Relaxed structures from a DFT study of these cases:
- Sn on Ga's site with added H near the interface of amorphous SiO2 on amorphous InGaZnO4
- Sn on Ga's site near the interface of amorphous SiO2 on amorphous InGaZnO4

They can include metastable forms and reference structures, such as a clean host or a free molecule. Learned potentials proposed many of the starting structures, and made any amorphous part.

A periodic cell (Ga19In20O150Si35SnZn20, charge +2, net moment 1 μB), relaxed in r2SCAN:
245
Lattice="11 0 0 0 11 0 0 0 26.3236" pbc="T T T"
O 6.886 4.538 0.003
Si 9.334 10.076 0.123
O 4.745 10.269 0.102
O 7.64 9.951 0.201
O 6.733 1.881 0.416
O 9.785 0.535 0.517
Zn 8.856 2.134 0.534
O 1.553 7.465 0.503
O 4.655 3.732 0.586
Zn 0.443 5.784 0.553
Ga 6.293 0.141 0.729
O 2.161 2.487 0.722
O 2.097 10.396 0.811
In 5.392 5.79 0.905
O 9.533 6.018 0.971
O 6.583 7.497 1.165
O 10.013 9.016 1.186
In 8.586 7.574 1.823
Zn 3.026 3.848 1.947
Ga 0.937 8.711 1.865
O 9.086 3.212 2.132
In 1.917 0.983 2.179
O 1.084 4.71 2.167
O 6.072 10.783 2.506
Zn 4.627 9.357 2.633
O 4.305 5.396 2.682
Ga 10.721 3.583 2.821
O 2.746 8.437 2.816
O 0.037 7.446 3.073
O 0.754 10.225 3.136
O 6.034 2.822 3.189
Zn 7.879 2.413 3.34
O 3.528 10.912 3.336
O 0.501 2.011 3.357
O 3.177 2.524 3.452
Zn 3.682 6.98 3.747
O 8.171 8.502 3.652
Ga 5.545 4.487 3.776
Zn 0.868 5.864 3.832
Zn 7.441 10.259 3.829
O 7.011 5.603 3.897
In 5.052 1.186 4.008
Ga 2.271 9.803 4.133
O 8.563 0.821 4.207
O 5.152 8.229 4.245
O 10.384 4.48 4.479
In 10.646 0.559 4.592
In 9.979 8.084 4.732
Zn 6.851 7.385 4.807
O 2.419 6.12 4.966
Ga 2.555 2.151 5.157
In 8.411 4.873 5.292
O 6.244 10.897 5.306
O 1.736 0.511 5.422
O 4.771 4.562 5.454
O 7.268 3.136 5.659
O 2.666 8.982 5.7
O 10.451 9.795 5.694
O 8.631 6.89 5.845
O 4.254 1.832 5.933
Zn 5.062 9.336 5.925
O 0.214 7.012 6.139
Zn 10.841 3.51 6.236
In 7.878 1.179 6.339
O 10.08 1.707 6.347
O 1.842 3.495 6.279
Ga 3.136 4.909 6.264
Ga 1.941 7.493 6.516
Ga 5.641 3.483 6.74
O 6.193 7.935 6.892
O 9.437 4.622 7.222
In 2.074 10.437 7.266
O 3.196 6.389 7.419
Ga 10.016 6.433 7.424
Zn 10.004 10.117 7.488
O 6.137 1.803 7.65
O 4.297 10.091 7.583
O 8.127 10.357 7.594
Ga 4.534 0.912 7.678
O 6.505 4.912 7.751
O 3.976 3.886 7.881
Zn 5.206 6.569 7.926
Ga 7.483 8.685 7.94
O 1.641 8.558 8.176
O 2.79 1.214 8.282
Zn 10.388 1.663 8.406
O 0.371 10.957 8.438
O 8.494 2.16 8.477
Ga 2.41 2.994 8.467
O 8.845 7.474 8.496
Ga 7.957 3.978 8.567
O 0.422 6.062 8.712
O 0.583 3.183 8.837
Ga 6.836 1.465 9.441
In 2.299 6.956 9.433
O 4.455 7.572 9.503
O 5.111 0.6 9.72
Ga 10.809 4.643 9.695
Zn 4.878 4.134 9.828
O 7.056 8.764 9.823
In 4.787 9.544 9.845
O 6.647 3.288 9.944
O 8.945 4.965 9.857
Zn 0.939 9.695 10.015
O 3.19 3.051 10.249
Sn 8.021 6.752 10.254
O 3.493 5.569 10.604
O 6.335 5.932 10.803
O 2.85 10.132 10.751
O 10.378 10.553 10.818
O 7.658 0.766 10.926
In 3.136 1.14 10.96
O 1.397 8.041 11.078
In 8.462 9.856 11.121
O 0.555 5.041 11.337
O 9.733 2.665 11.429
Ga 4.776 6.708 11.419
Zn 2.371 4.245 11.546
O 9.144 7.619 11.586
Ga 10.591 1.069 11.879
In 7.697 2.764 11.854
O 1.292 1.762 11.961
O 4.774 8.53 12.03
O 5.672 2.564 12.395
In 0.21 6.97 12.41
Zn 10.576 3.946 12.649
O 7.514 4.743 12.746
In 2.704 9.023 12.759
O 3.573 1.08 13.032
O 7.6 9.51 12.975
O 4.518 5.742 13.134
O 9.865 0.108 13.367
O 2.176 6.943 13.428
Si 5.061 1.536 13.531
O 2.389 4.231 13.483
O 10.154 5.609 13.636
Zn 8.516 7.888 13.608
Ga 5.757 9.208 13.565
O 5.912 0.157 13.651
O 10.41 8.451 13.716
O 1.331 10.27 13.704
Si 3.064 5.671 13.942
Zn 7.862 0.257 13.959
In 1.911 2.08 14.016
O 8.184 2.185 14.03
In 5.818 4.215 14.036
O 10.828 2.724 14.12
Si 10.807 9.969 14.125
O 6.58 7.688 14.351
O 4.061 9.235 14.506
O 4.954 2.497 14.805
Si 9.45 2.625 14.986
Si 9.741 5.542 15.212
O 8.62 6.723 15.433
O 9.083 4.108 15.529
O 3.397 5.672 15.517
O 6.37 5.288 15.623
Si 6.954 6.75 15.637
O 10.36 10.127 15.686
O 2.039 2.083 15.993
O 0.037 5.765 16.125
Si 4.021 9.722 16.083
O 9.699 1.629 16.224
O 5.376 10.583 16.262
O 2.719 10.585 16.447
O 7.875 10.845 16.382
Si 9.486 0.083 16.649
O 6.58 7.486 17.015
Si 2.429 1.045 17.14
O 4.375 3.771 17.075
Si 3.559 5.142 17.054
O 4.143 8.494 17.108
Si 6.491 0.21 17.229
O 6.276 1.806 17.369
O 2.057 4.963 17.644
Si 0.554 5.56 17.643
Si 4.937 2.549 17.947
Si 5.205 7.548 17.884
O 3.755 1.443 18.001
O 4.421 6.148 17.987
O 1.226 0.93 18.209
O 9.861 10.812 18.179
O 0.567 7.04 18.296
O 10.539 4.598 18.465
O 6.484 10.55 18.704
Si 10.878 0.744 19.055
O 10.045 2.115 19.27
O 5.713 8.115 19.32
O 5.354 3.103 19.416
O 2.608 8.147 19.613
Si 10.313 3.626 19.742
Si 1.165 7.418 19.738
Si 5.871 9.639 19.896
O 4.35 10.013 20.33
O 3.119 4.016 20.409
O 0.228 0.065 20.465
O 0.17 8.428 20.512
O 0.643 3.555 20.642
O 1.365 6.061 20.584
Si 4.7 3.874 20.663
O 9.1 4.167 20.695
O 5.245 5.393 20.855
Si 3.336 8.877 20.873
Si 1.777 4.589 21.074
O 6.739 9.788 21.244
Si 0.602 9.764 21.336
O 2.179 9.645 21.704
O 4.058 7.709 21.76
O 4.96 3.044 22.027
Si 5.007 6.434 22.069
Si 8.823 3.984 22.278
O 6.481 6.966 22.434
O 7.541 3.051 22.535
O 1.928 4.678 22.677
O 10.826 9.844 22.73
O 6.068 0.847 22.846
Si 6.747 10.38 22.773
O 8.902 8.049 22.877
Si 6.107 2.443 22.985
O 10.171 3.43 22.98
O 8.542 5.413 23.072
O 8.322 10.613 23.125
Si 7.849 6.895 23.242
O 4.366 5.581 23.326
Si 9.437 9.493 23.424
O 6.06 9.395 23.839
Si 2.923 5.044 23.878
O 5.779 2.876 24.522
Si 10.581 3.42 24.549
O 2.339 6.323 24.708
O 0.746 2.331 24.809
O 2.98 3.687 24.792
O 7.562 6.934 24.855
O 9.72 9.448 25.01
O 3.002 0.902 25.14
O 2.839 9.068 25.066
O 10.904 4.904 25.169
O 9.134 3.143 25.282
Si 2.255 2.354 25.419
In 8.705 5.244 25.592
In 6.157 8.45 25.615
Si 2.745 7.55 25.681
Si 3.152 10.449 25.893
Si 5.956 3.198 26.091
O 4.298 7.253 26.161

A periodic cell (Ga19In20O150Si35SnZn20, charge +3), relaxed in r2SCAN:
245
Lattice="11 0 0 0 11 0 0 0 26.3236" pbc="T T T"
Si 9.336 10.016 0.128
O 4.752 10.21 0.144
O 7.647 9.903 0.179
O 6.743 1.825 0.383
O 1.548 7.413 0.536
O 9.772 0.476 0.561
Zn 8.838 2.078 0.601
O 4.675 3.684 0.59
Zn 0.462 5.717 0.588
Ga 6.308 0.094 0.728
O 2.175 2.444 0.741
O 2.109 10.36 0.826
In 5.406 5.744 0.888
O 9.543 5.909 1.011
O 6.612 7.436 1.186
O 10.002 8.951 1.194
In 8.617 7.48 1.874
Ga 0.94 8.65 1.91
Zn 3.022 3.807 1.958
In 1.943 0.936 2.201
O 9.062 3.055 2.24
O 1.07 4.647 2.207
O 6.113 10.714 2.507
Zn 4.638 9.29 2.618
O 4.313 5.349 2.663
O 2.742 8.378 2.839
Ga 10.705 3.52 2.881
O 6.072 2.751 3.135
O 0.006 7.403 3.117
O 0.803 10.195 3.135
O 3.569 10.844 3.344
O 0.542 1.972 3.417
O 3.223 2.467 3.453
Zn 7.926 2.321 3.577
Ga 5.563 4.418 3.717
Zn 3.687 6.918 3.741
O 8.174 8.38 3.71
Zn 7.439 10.132 3.833
Zn 0.819 5.804 3.88
In 5.103 1.113 3.98
O 7.03 5.516 3.966
O 5.164 8.161 4.24
Ga 2.304 9.749 4.162
O 8.637 0.609 4.257
O 10.325 4.44 4.5
In 10.725 0.462 4.632
In 9.95 7.995 4.823
Zn 6.815 7.29 4.868
O 2.42 6.083 4.979
Ga 2.624 2.137 5.17
O 6.252 10.779 5.304
O 1.846 0.479 5.437
O 4.78 4.45 5.386
O 7.366 2.805 5.466
In 8.284 4.784 5.49
O 2.749 8.906 5.721
O 10.773 9.648 5.684
O 4.355 1.81 5.939
Zn 5.032 9.273 5.938
O 8.573 6.859 5.994
Zn 10.904 3.477 6.173
O 0.147 6.83 6.178
O 10.156 1.653 6.341
O 1.921 3.473 6.316
Ga 3.228 4.919 6.281
In 7.972 0.911 6.411
Ga 1.861 7.434 6.457
Ga 5.665 3.275 6.604
O 6.103 7.864 6.951
O 9.54 4.493 7.24
O 6.839 4.562 7.317
In 2.13 10.396 7.27
O 8.421 9.987 7.387
O 3.106 6.383 7.465
Ga 9.895 6.361 7.529
Zn 10.311 9.726 7.535
O 4.293 10.084 7.626
Ga 4.558 0.895 7.713
O 6.233 1.623 7.654
O 4.087 3.879 7.842
O 1.357 8.534 8.038
Ga 7.485 8.515 7.993
Zn 4.922 6.948 8.142
O 2.82 1.235 8.267
Zn 10.47 1.581 8.343
Ga 2.453 3.023 8.414
Ga 8.076 3.772 8.428
O 8.554 1.946 8.508
O 0.451 10.935 8.478
O 8.605 7.193 8.726
O 0.27 6.02 8.809
O 0.634 3.121 8.863
In 2.015 7.029 9.434
Ga 6.809 1.464 9.521
O 4.017 7.874 9.591
Zn 4.892 4.247 9.699
O 6.852 9.175 9.652
O 5.05 0.752 9.81
O 6.655 3.323 9.824
Ga 10.81 4.507 9.761
O 8.941 4.691 9.852
In 4.782 9.701 9.957
O 5.946 6.157 10.077
Zn 0.933 9.861 10.118
O 3.217 3.161 10.211
O 3.294 5.696 10.523
Sn 7.893 6.251 10.575
O 10.272 10.614 10.774
In 8.383 9.796 10.936
O 2.793 10.26 10.854
In 3.135 1.268 10.96
O 7.682 0.874 11.062
O 1.261 8.175 11.099
Ga 4.574 6.849 11.253
O 9.851 2.772 11.409
O 0.523 5.101 11.366
Zn 2.365 4.326 11.511
O 8.928 7.611 11.573
In 7.822 3.039 11.698
Ga 10.574 1.122 11.817
O 1.285 1.789 11.964
O 4.771 8.629 12.035
O 7.476 5.071 12.245
O 5.792 2.731 12.35
In 0.143 7.034 12.413
Zn 10.676 4.004 12.737
In 2.666 9.097 12.781
O 7.531 9.646 12.843
O 3.635 1.318 13.022
O 4.477 5.876 12.99
O 9.867 0.239 13.337
Zn 7.867 0.492 13.445
O 2.375 4.309 13.445
O 2.147 7.025 13.409
Si 5.127 1.743 13.507
Zn 8.461 8.046 13.57
O 10.34 8.578 13.628
Ga 5.73 9.366 13.568
O 5.923 0.335 13.686
In 5.984 4.51 13.731
O 10.149 5.676 13.659
O 1.3 10.365 13.728
O 8.211 2.361 13.88
Si 3.06 5.748 13.888
In 1.892 2.132 13.996
Si 10.761 10.072 14.109
O 10.847 2.799 14.207
O 6.622 7.906 14.392
O 4.04 9.374 14.498
O 5.1 2.832 14.684
Si 9.402 2.701 14.971
Si 9.717 5.615 15.229
O 6.372 5.439 15.444
O 8.632 6.832 15.437
O 9.03 4.184 15.52
O 3.435 5.732 15.454
Si 6.975 6.884 15.631
O 10.296 10.19 15.652
O 2.223 2.158 15.948
O 0.009 5.795 16.15
Si 4.002 9.795 16.103
O 9.547 1.662 16.183
O 5.346 10.66 16.296
O 2.697 10.638 16.511
O 7.846 10.777 16.559
Si 9.427 0.114 16.657
O 4.446 3.828 17.033
Si 3.576 5.173 16.986
O 6.566 7.509 17.044
O 4.128 8.524 17.072
Si 2.472 1.131 17.151
Si 6.469 0.24 17.294
O 6.299 1.85 17.366
O 2.073 4.946 17.557
Si 0.577 5.558 17.645
Si 4.984 2.621 17.946
Si 5.172 7.588 17.885
O 3.787 1.527 18.022
O 4.392 6.184 17.957
O 9.951 10.856 18.148
O 1.225 1.143 18.163
O 0.625 7.029 18.311
O 10.582 4.591 18.488
O 6.364 10.635 18.789
Si 10.92 0.802 19.039
O 10.029 2.124 19.32
O 5.654 8.159 19.324
O 5.389 3.189 19.406
O 2.623 8.128 19.686
Si 10.332 3.636 19.775
Si 1.169 7.412 19.771
Si 5.814 9.662 19.953
O 0.364 0.076 20.398
O 3.129 4.055 20.398
O 4.31 10.018 20.447
O 0.157 8.441 20.502
O 1.331 6.059 20.633
O 0.661 3.542 20.676
Si 4.707 3.91 20.668
O 9.126 4.191 20.733
O 5.252 5.422 20.895
Si 3.317 8.855 20.968
Si 1.787 4.59 21.098
Si 0.596 9.777 21.322
O 6.72 9.756 21.284
O 4.059 7.698 21.849
O 2.139 9.591 21.793
O 4.96 3.043 22.01
Si 5.019 6.43 22.134
Si 8.829 3.962 22.304
O 7.539 3.033 22.535
O 6.496 6.957 22.494
O 1.961 4.655 22.699
O 10.742 9.933 22.662
O 6.037 0.833 22.839
Si 6.698 10.357 22.809
O 8.924 8.033 22.895
Si 6.097 2.429 22.973
O 10.157 3.376 23.02
O 8.557 5.384 23.125
O 8.259 10.582 23.21
Si 7.878 6.879 23.276
O 4.394 5.553 23.383
Si 9.423 9.495 23.431
Si 2.946 5.005 23.911
O 5.989 9.385 23.875
O 5.775 2.859 24.51
Si 10.601 3.354 24.578
O 0.774 2.276 24.822
O 2.997 3.641 24.813
O 2.345 6.268 24.754
O 7.606 6.928 24.892
O 9.773 9.442 25.008
O 2.839 9.02 25.091
O 3.035 0.858 25.16
O 10.915 4.852 25.185
Si 2.281 2.304 25.437
O 9.179 3.082 25.361
In 8.72 5.203 25.592
In 6.164 8.409 25.637
Si 2.745 7.508 25.714
Si 3.164 10.402 25.913
Si 5.969 3.152 26.08
O 4.302 7.223 26.194
O 6.904 4.489 26.317

A periodic cell (Ga19In20O150Si35SnZn20, net moment 1 μB), relaxed in r2SCAN:
245
Lattice="11 0 0 0 11 0 0 0 26.3236" pbc="T T T"
O 4.77 10.309 0.043
Si 9.329 10.086 0.107
O 7.637 9.984 0.168
O 9.783 0.558 0.429
O 6.742 1.904 0.394
O 1.557 7.489 0.501
Zn 8.855 2.154 0.606
O 4.656 3.756 0.562
Zn 0.467 5.79 0.578
Ga 6.295 0.172 0.722
O 2.173 2.52 0.717
O 2.119 10.448 0.798
In 5.416 5.81 0.918
O 9.562 6.028 0.985
O 6.657 7.481 1.148
O 10.007 9.043 1.178
In 8.647 7.566 1.911
Ga 0.926 8.721 1.898
Zn 3.011 3.892 1.969
In 1.913 1.016 2.187
O 9.057 3.236 2.182
O 1.081 4.743 2.187
O 6.074 10.798 2.483
O 4.31 5.416 2.666
Zn 4.639 9.384 2.679
Ga 10.707 3.617 2.848
O 2.72 8.462 2.816
O 10.97 7.478 3.078
O 0.748 10.251 3.134
O 6.025 2.855 3.151
O 0.47 2.023 3.323
O 3.531 10.94 3.308
O 3.161 2.549 3.438
Zn 7.88 2.482 3.483
Zn 3.686 7.005 3.73
O 8.179 8.547 3.685
Ga 5.57 4.522 3.764
Zn 7.422 10.29 3.846
O 7.029 5.646 3.896
Zn 0.818 5.915 3.902
In 5.049 1.223 3.995
Ga 2.272 9.849 4.134
O 8.581 0.817 4.227
O 5.154 8.236 4.233
O 10.382 4.531 4.486
In 10.663 0.602 4.648
In 9.987 8.185 4.791
O 2.442 6.151 4.937
Zn 6.851 7.417 4.863
Ga 2.571 2.221 5.165
In 8.415 4.932 5.342
O 6.188 10.911 5.27
O 1.773 0.568 5.392
O 4.785 4.584 5.432
O 7.315 3.133 5.573
O 2.692 9.026 5.689
O 10.583 9.845 5.785
O 4.273 1.904 5.923
O 8.631 6.944 5.857
Zn 5.05 9.352 5.939
O 0.242 6.994 6.087
O 10.132 1.841 6.309
O 1.874 3.573 6.267
Zn 10.877 3.637 6.285
Ga 3.174 4.973 6.264
In 7.931 1.19 6.352
Ga 1.955 7.529 6.484
Ga 5.654 3.487 6.702
O 6.206 7.95 6.894
In 2.007 10.49 7.245
O 9.459 4.742 7.266
O 3.206 6.442 7.403
Ga 10.015 6.604 7.459
O 8.136 10.462 7.526
O 6.15 1.828 7.613
O 4.261 10.146 7.571
Ga 4.519 0.967 7.673
O 6.557 4.894 7.66
Zn 10.02 9.802 7.653
O 4.009 3.929 7.901
Ga 7.509 8.756 7.929
Zn 5.281 6.611 8.039
O 1.591 8.598 8.132
O 2.76 1.269 8.236
Zn 10.396 1.645 8.324
O 9.226 8.072 8.297
O 8.516 2.194 8.434
Ga 2.43 3.05 8.475
Ga 7.979 4.003 8.524
O 0.329 10.962 8.468
O 0.408 6.116 8.715
O 0.594 3.212 8.795
Ga 6.865 1.464 9.386
In 2.242 7.012 9.397
O 4.333 7.637 9.501
Ga 10.826 4.666 9.643
O 5.064 0.711 9.687
O 6.86 8.985 9.664
In 4.789 9.611 9.735
Zn 4.917 4.147 9.817
O 8.97 4.916 9.855
O 6.705 3.285 9.956
Zn 0.929 9.703 10.001
O 3.21 3.081 10.268
O 6.058 5.9 10.495
O 3.305 5.64 10.624
O 2.853 10.139 10.737
O 7.652 0.671 10.854
In 3.168 1.149 10.943
In 8.365 9.661 10.932
O 10.315 10.369 10.878
O 1.361 8.062 11.112
Sn 7.869 5.85 11.238
O 0.491 4.986 11.34
Ga 4.633 6.748 11.329
O 9.731 2.53 11.459
Zn 2.33 4.247 11.545
O 9.002 7.389 11.701
Ga 10.578 0.926 11.843
O 1.276 1.655 11.948
In 7.704 2.56 11.872
O 4.748 8.502 12.053
O 5.679 2.498 12.399
In 0.21 6.917 12.41
Zn 10.564 3.84 12.635
O 7.609 4.561 12.701
In 2.694 9.007 12.723
O 7.592 9.482 12.886
O 3.58 1.053 13.044
O 4.526 5.695 13.1
O 9.921 0.076 13.433
O 2.182 6.895 13.428
O 2.397 4.178 13.486
Ga 5.752 9.176 13.536
Si 5.066 1.492 13.557
O 10.198 5.525 13.649
O 5.92 0.113 13.676
Zn 8.555 7.96 13.654
O 10.449 8.416 13.74
Zn 7.902 0.178 13.848
O 1.377 10.237 13.781
In 5.86 4.176 13.949
Si 3.079 5.623 13.921
In 1.887 2.004 13.99
O 8.188 2.081 14.073
O 10.837 2.687 14.16
Si 10.848 9.929 14.169
O 6.63 7.708 14.381
O 4.072 9.204 14.52
O 5.007 2.477 14.813
Si 9.453 2.554 15.004
Si 9.748 5.461 15.204
O 8.641 6.655 15.434
O 3.404 5.642 15.508
O 9.081 4.037 15.555
O 6.357 5.263 15.555
Si 6.979 6.705 15.624
O 10.379 10.056 15.734
O 2.079 2.016 15.973
O 0.037 5.698 16.13
Si 4.043 9.682 16.086
O 9.72 1.571 16.257
O 5.379 10.57 16.284
O 7.894 10.777 16.444
O 2.735 10.518 16.5
Si 9.5 0.026 16.676
Si 3.575 5.112 17.035
O 6.622 7.4 17.034
Si 2.453 1.001 17.137
O 4.385 3.739 17.073
O 4.193 8.45 17.108
Si 6.507 0.181 17.239
O 6.301 1.778 17.384
O 2.076 4.941 17.648
Si 0.568 5.521 17.637
Si 4.952 2.519 17.939
Si 5.241 7.497 17.882
O 3.774 1.412 18.006
O 4.438 6.107 17.988
O 1.25 0.918 18.215
O 9.893 10.769 18.211
O 0.565 7.012 18.278
O 10.568 4.565 18.486
O 6.483 10.529 18.721
Si 10.908 0.717 19.062
O 10.071 2.083 19.291
O 5.736 8.077 19.321
O 5.357 3.078 19.412
O 2.606 8.12 19.596
Si 1.159 7.397 19.717
Si 10.336 3.595 19.761
Si 5.878 9.604 19.896
O 4.352 9.971 20.323
O 3.129 4.016 20.417
O 0.272 0.05 20.477
O 0.172 8.415 20.493
O 1.352 6.043 20.566
O 0.66 3.533 20.673
Si 4.71 3.848 20.66
O 9.113 4.132 20.7
O 5.277 5.358 20.855
Si 3.34 8.834 20.86
Si 1.787 4.586 21.083
O 6.74 9.767 21.244
Si 0.616 9.736 21.336
O 4.062 7.663 21.735
O 2.19 9.593 21.706
O 4.961 3.007 22.017
Si 5.029 6.407 22.063
Si 8.826 3.968 22.285
O 6.496 6.959 22.411
O 7.541 3.034 22.529
O 1.94 4.718 22.678
O 10.841 9.816 22.729
O 8.913 8.038 22.845
Si 6.763 10.36 22.773
O 6.081 0.827 22.853
Si 6.109 2.425 22.989
O 10.164 3.417 23.002
O 8.546 5.408 23.038
O 8.344 10.604 23.093
Si 7.861 6.886 23.228
O 4.391 5.565 23.321
Si 9.444 9.473 23.416
O 6.097 9.36 23.828
Si 2.937 5.067 23.887
O 5.774 2.877 24.511
Si 10.584 3.434 24.574
O 2.375 6.359 24.702
O 0.757 2.35 24.808
O 2.983 3.707 24.781
O 7.583 6.932 24.834
O 9.707 9.419 24.999
O 3.012 0.933 25.113
O 2.846 9.094 25.064
O 10.922 4.927 25.162
O 9.152 3.165 25.328
Si 2.264 2.377 25.422
In 8.718 5.267 25.627
In 6.194 8.465 25.642
Si 2.761 7.583 25.696
Si 3.168 10.485 25.885
Si 5.957 3.216 26.082
O 4.314 7.287 26.178
O 6.885 4.558 26.292

A periodic cell (Ga19In20O150Si35SnZn20, net moment 1 μB), relaxed in r2SCAN:
245
Lattice="11 0 0 0 11 0 0 0 26.3236" pbc="T T T"
O 4.779 10.269 0.037
Si 9.333 10.031 0.117
O 7.639 9.928 0.17
O 9.786 0.504 0.434
O 6.745 1.853 0.373
O 1.546 7.449 0.517
Zn 8.862 2.102 0.602
O 4.659 3.71 0.555
Zn 0.456 5.74 0.619
Ga 6.304 0.126 0.722
O 2.176 2.49 0.733
O 2.139 10.426 0.813
In 5.397 5.761 0.895
O 9.545 5.981 0.988
O 6.624 7.44 1.16
O 9.998 8.991 1.2
In 8.621 7.515 1.896
Ga 0.93 8.653 1.93
Zn 2.99 3.852 1.999
In 1.93 0.977 2.206
O 9.056 3.16 2.185
O 1.064 4.692 2.225
O 6.091 10.721 2.478
O 4.313 5.357 2.656
Zn 4.664 9.312 2.697
O 2.75 8.402 2.821
Ga 10.686 3.56 2.882
O 6.02 2.767 3.094
O 10.991 7.414 3.097
O 0.781 10.191 3.144
O 0.475 1.968 3.341
O 3.558 10.885 3.314
Zn 7.896 2.405 3.5
O 3.16 2.497 3.46
Ga 5.575 4.431 3.727
Zn 3.694 6.936 3.739
O 8.171 8.45 3.689
Zn 7.437 10.204 3.837
O 7.028 5.544 3.94
In 5.082 1.15 3.998
Zn 0.788 5.841 3.977
Ga 2.306 9.791 4.142
O 8.618 0.7 4.21
O 5.171 8.155 4.254
O 10.33 4.466 4.507
In 10.691 0.518 4.65
In 9.971 8.1 4.795
Zn 6.847 7.324 4.873
O 2.468 6.074 4.959
Ga 2.6 2.163 5.194
O 6.2 10.809 5.262
O 1.807 0.502 5.407
O 4.794 4.459 5.394
O 7.338 2.92 5.45
In 8.293 4.83 5.506
O 2.749 8.953 5.683
O 10.604 9.754 5.778
O 4.31 1.827 5.93
O 8.614 6.877 5.884
O 0.248 6.889 6.048
Zn 5.048 9.291 5.968
Zn 10.893 3.57 6.239
In 7.981 1.067 6.343
O 10.174 1.76 6.31
O 1.908 3.516 6.314
Ga 3.245 4.921 6.293
Ga 1.963 7.453 6.458
Ga 5.687 3.336 6.637
O 6.177 7.885 6.968
O 9.55 4.652 7.275
In 2.05 10.424 7.258
O 6.794 4.676 7.388
O 3.215 6.391 7.434
Ga 10.021 6.53 7.444
O 8.2 10.364 7.516
O 6.196 1.695 7.597
O 4.257 10.107 7.611
Ga 4.523 0.922 7.717
Zn 10.095 9.678 7.666
O 4.072 3.854 7.871
O 1.501 8.53 8.017
Ga 7.519 8.695 7.953
O 2.759 1.255 8.235
Zn 5.109 6.782 8.19
Zn 10.447 1.59 8.327
O 9.226 7.989 8.304
O 8.564 2.094 8.444
Ga 2.419 3.04 8.444
Ga 8.037 3.902 8.519
O 0.366 10.9 8.47
O 0.376 6.067 8.716
O 0.594 3.175 8.856
Ga 6.899 1.405 9.376
In 2.08 7.092 9.433
O 4.132 7.785 9.571
O 5.049 0.741 9.715
Ga 10.762 4.636 9.664
O 6.85 8.993 9.679
Zn 4.929 4.061 9.753
O 8.904 4.933 9.836
O 6.712 3.235 9.875
In 4.793 9.668 9.872
O 5.797 5.851 10.146
Zn 0.919 9.867 10.12
O 3.198 3.153 10.248
O 3.068 5.777 10.698
O 2.826 10.237 10.808
O 7.622 0.675 10.899
O 10.267 10.52 10.865
In 3.161 1.242 10.996
In 8.381 9.662 10.958
Sn 7.699 6.051 11.063
O 1.273 8.188 11.133
Ga 4.526 6.753 11.272
O 0.397 5.03 11.357
O 9.681 2.619 11.452
Zn 2.227 4.272 11.526
O 9.052 7.492 11.652
In 7.648 2.658 11.814
Ga 10.535 1.038 11.878
O 1.245 1.754 11.953
O 4.729 8.534 12.043
O 5.622 2.534 12.337
In 0.141 6.979 12.398
O 7.495 4.683 12.534
Zn 10.431 3.945 12.661
In 2.66 9.04 12.753
O 7.555 9.527 12.884
O 3.537 1.148 13.091
O 4.483 5.75 13.051
O 9.883 0.141 13.439
O 2.132 6.951 13.43
Si 5.047 1.569 13.549
O 2.355 4.232 13.474
Ga 5.727 9.22 13.533
Zn 8.514 7.973 13.616
O 5.873 0.17 13.662
O 10.122 5.609 13.674
Zn 7.858 0.26 13.763
O 10.399 8.474 13.758
O 1.333 10.29 13.767
In 5.867 4.272 13.893
Si 3.042 5.675 13.894
In 1.837 2.108 14.004
O 8.14 2.164 14.034
O 10.777 2.753 14.156
Si 10.808 9.985 14.172
O 6.61 7.772 14.393
O 4.042 9.244 14.517
O 5.051 2.577 14.787
Si 9.389 2.611 14.999
Si 9.696 5.523 15.233
O 6.325 5.33 15.532
O 3.388 5.676 15.479
O 8.607 6.721 15.489
O 9.02 4.094 15.557
Si 6.947 6.77 15.637
O 10.367 10.126 15.739
O 2.05 2.087 15.984
O 0 5.725 16.146
Si 4.006 9.728 16.084
O 9.643 1.622 16.249
O 5.352 10.598 16.285
O 2.705 10.582 16.481
O 7.866 10.786 16.474
Si 9.463 0.072 16.678
Si 3.554 5.138 17.006
O 6.563 7.457 17.042
Si 2.427 1.058 17.135
O 4.385 3.777 17.058
O 4.13 8.5 17.114
Si 6.478 0.2 17.25
O 6.283 1.801 17.379
O 2.057 4.938 17.615
Si 0.556 5.532 17.64
Si 4.942 2.555 17.926
Si 5.179 7.541 17.883
O 3.753 1.459 17.999
O 4.386 6.145 17.972
O 1.23 0.965 18.22
O 9.876 10.809 18.208
O 0.583 7.018 18.291
O 10.559 4.581 18.5
O 6.432 10.559 18.738
Si 10.893 0.74 19.068
O 10.048 2.099 19.314
O 5.676 8.105 19.328
O 5.357 3.111 19.399
O 2.612 8.132 19.629
Si 1.169 7.399 19.733
Si 10.325 3.611 19.773
Si 5.849 9.623 19.914
O 3.119 3.994 20.42
O 4.337 9.997 20.384
O 0.267 0.049 20.471
O 0.168 8.41 20.503
O 1.366 6.044 20.58
O 0.65 3.538 20.68
Si 4.703 3.854 20.657
O 9.111 4.153 20.723
O 5.239 5.374 20.86
Si 3.331 8.846 20.902
Si 1.785 4.579 21.089
O 6.74 9.754 21.249
Si 0.6 9.739 21.341
O 2.168 9.596 21.737
O 4.055 7.675 21.779
O 4.978 3.006 22.005
Si 5.013 6.406 22.084
Si 8.831 3.951 22.304
O 6.492 6.931 22.427
O 7.554 3.003 22.533
O 1.939 4.696 22.686
O 10.809 9.821 22.724
O 6.07 0.808 22.848
Si 6.744 10.336 22.783
O 8.907 8.008 22.858
Si 6.112 2.406 22.981
O 10.173 3.401 23.013
O 8.539 5.378 23.085
O 8.318 10.57 23.138
O 4.382 5.554 23.34
Si 7.852 6.863 23.25
Si 9.432 9.446 23.432
O 6.064 9.335 23.83
Si 2.928 5.047 23.898
O 5.775 2.858 24.502
Si 10.59 3.398 24.587
O 2.354 6.337 24.709
O 0.764 2.314 24.819
O 2.977 3.687 24.793
O 7.572 6.913 24.856
O 9.72 9.368 25.01
O 3.025 0.91 25.126
O 2.834 9.067 25.079
O 10.926 4.886 25.189
O 9.155 3.121 25.33
Si 2.271 2.35 25.438
In 8.718 5.224 25.619
In 6.172 8.435 25.644
Si 2.744 7.555 25.706
Si 3.175 10.458 25.893
Si 5.962 3.174 26.078
O 4.299 7.252 26.18
O 6.889 4.516 26.297
